Relaxed structures: Nb(110) on BaO(001) (rock salt structure)

The metal film is strained to fit the substrate, and the learned potential PET-MAD placed it. DFT then relaxed the substrate's upper half and the film's two nearest planes, with the rest of the film rigid.

The interface (15 Ba, 40 Nb and 15 O atoms), relaxed in r2SCAN+rVV10:
70
Lattice="3.9016 3.9016 0 -7.8033 11.7049 0 0 0 26.4477" pbc="T T F"
Ba -1.952 5.848 5.5
Ba 1.949 5.848 5.5
Ba -5.854 9.75 5.5
Ba -1.952 9.75 5.5
Ba -5.854 13.652 5.5
O -0.027 3.886 5.596
O 3.875 3.886 5.596
O -3.928 7.787 5.596
O -0.027 7.787 5.596
O -3.928 11.689 5.596
Ba 0 0 8.231
O 1.951 1.951 8.231
Ba 0 3.902 8.231
O -1.951 5.852 8.231
O 1.951 5.852 8.231
Ba -3.902 7.803 8.231
Ba 0 7.803 8.231
O -5.853 9.754 8.231
O -1.951 9.754 8.231
Ba -3.902 11.705 8.231
Ba 2.3 6.073 10.843
Ba -1.905 6.16 11
Ba -1.811 9.645 10.997
Ba -6.113 9.698 11.004
Ba -5.924 13.248 11.031
O 3.352 3.622 11.33
O 0.171 4.543 11.276
O -4.126 7.941 11.296
O 0.444 7.897 11.269
O -3.868 11.393 11.282
Nb 3.003 3.653 13.343
Nb 0.284 4.806 13.274
Nb 0.644 7.752 13.291
Nb -4.233 8.087 13.32
Nb -3.763 11.147 13.323
Nb -0.796 2.401 13.927
Nb -2.021 6.386 13.991
Nb -1.524 9.447 13.973
Nb -6.489 9.746 14.003
Nb -5.98 12.745 13.999
Nb 1.056 2.979 16.041
Nb -1.344 4.432 16.009
Nb -2.05 11.529 16.006
Nb 1.789 5.635 16.073
Nb -3.683 6.022 16.077
Nb -0.556 7.188 16.077
Nb -2.863 8.752 16.079
Nb -5.13 10.388 16.087
Nb -7.504 11.96 16.086
Nb -4.36 13.113 16.084
Nb -0.51 2.352 18.407
Nb 2.611 3.523 18.407
Nb 0.27 5.083 18.407
Nb -2.071 6.644 18.407
Nb 1.051 7.814 18.407
Nb -4.412 8.204 18.407
Nb -1.29 9.375 18.407
Nb -3.631 10.936 18.407
Nb -5.972 12.496 18.407
Nb -2.851 13.667 18.407
Nb 1.051 2.937 20.738
Nb -1.29 4.498 20.738
Nb 1.831 5.668 20.738
Nb -3.631 6.059 20.738
Nb -0.51 7.229 20.738
Nb -2.851 8.79 20.738
Nb -5.192 10.35 20.738
Nb -2.071 11.521 20.738
Nb -7.533 11.911 20.738
Nb -4.412 13.082 20.738

The substrate's slab alone (15 Ba and 15 O atoms), relaxed in r2SCAN+rVV10:
30
Lattice="3.9016 3.9016 0 -7.8033 11.7049 0 0 0 26.4477" pbc="T T F"
Ba -1.952 5.848 5.5
Ba 1.949 5.848 5.5
Ba -5.854 9.75 5.5
Ba -1.952 9.75 5.5
Ba -5.854 13.652 5.5
O -0.027 3.886 5.596
O 3.875 3.886 5.596
O -3.928 7.787 5.596
O -0.027 7.787 5.596
O -3.928 11.689 5.596
Ba 0 0 8.231
O 1.951 1.951 8.231
Ba 0 3.902 8.231
O -1.951 5.852 8.231
O 1.951 5.852 8.231
Ba -3.902 7.803 8.231
Ba 0 7.803 8.231
O -5.853 9.754 8.231
O -1.951 9.754 8.231
Ba -3.902 11.705 8.231
O 0.023 3.908 10.861
O -3.879 7.81 10.861
O 0.023 7.81 10.861
O -7.78 11.711 10.861
O -3.879 11.711 10.861
Ba 1.948 1.952 10.954
Ba -1.954 5.853 10.954
Ba 1.948 5.853 10.954
Ba -5.856 9.755 10.954
Ba -1.954 9.755 10.954

The strained film alone (40 Nb atoms), relaxed in r2SCAN+rVV10:
40
Lattice="3.9016 3.9016 0 -7.8033 11.7049 0 0 0 26.4477" pbc="T T F"
Nb -0.747 2.5 13.27
Nb 2.374 3.67 13.27
Nb 0.033 5.231 13.27
Nb -2.308 6.792 13.27
Nb 0.813 7.962 13.27
Nb -4.649 8.352 13.27
Nb -1.528 9.523 13.27
Nb -3.869 11.083 13.27
Nb -6.21 12.644 13.27
Nb -3.088 13.815 13.27
Nb 0.031 0.353 15.515
Nb 0.812 3.085 15.515
Nb -1.53 4.645 15.515
Nb 1.592 5.816 15.515
Nb -3.87 6.206 15.515
Nb -0.749 7.376 15.515
Nb -3.09 8.937 15.515
Nb -5.431 10.498 15.515
Nb -2.31 11.668 15.515
Nb -4.651 13.229 15.515
Nb -0.749 2.499 17.863
Nb 2.372 3.67 17.863
Nb 0.031 5.23 17.863
Nb -2.31 6.791 17.863
Nb 0.811 7.961 17.863
Nb -4.651 8.352 17.863
Nb -1.53 9.522 17.863
Nb -3.871 11.083 17.863
Nb -6.212 12.643 17.863
Nb -3.09 13.814 17.863
Nb 0.031 0.353 20.194
Nb 0.811 3.084 20.194
Nb -1.53 4.645 20.194
Nb 1.592 5.816 20.194
Nb -3.871 6.206 20.194
Nb -0.749 7.376 20.194
Nb -3.09 8.937 20.194
Nb -5.431 10.498 20.194
Nb -2.31 11.668 20.194
Nb -4.651 13.229 20.194
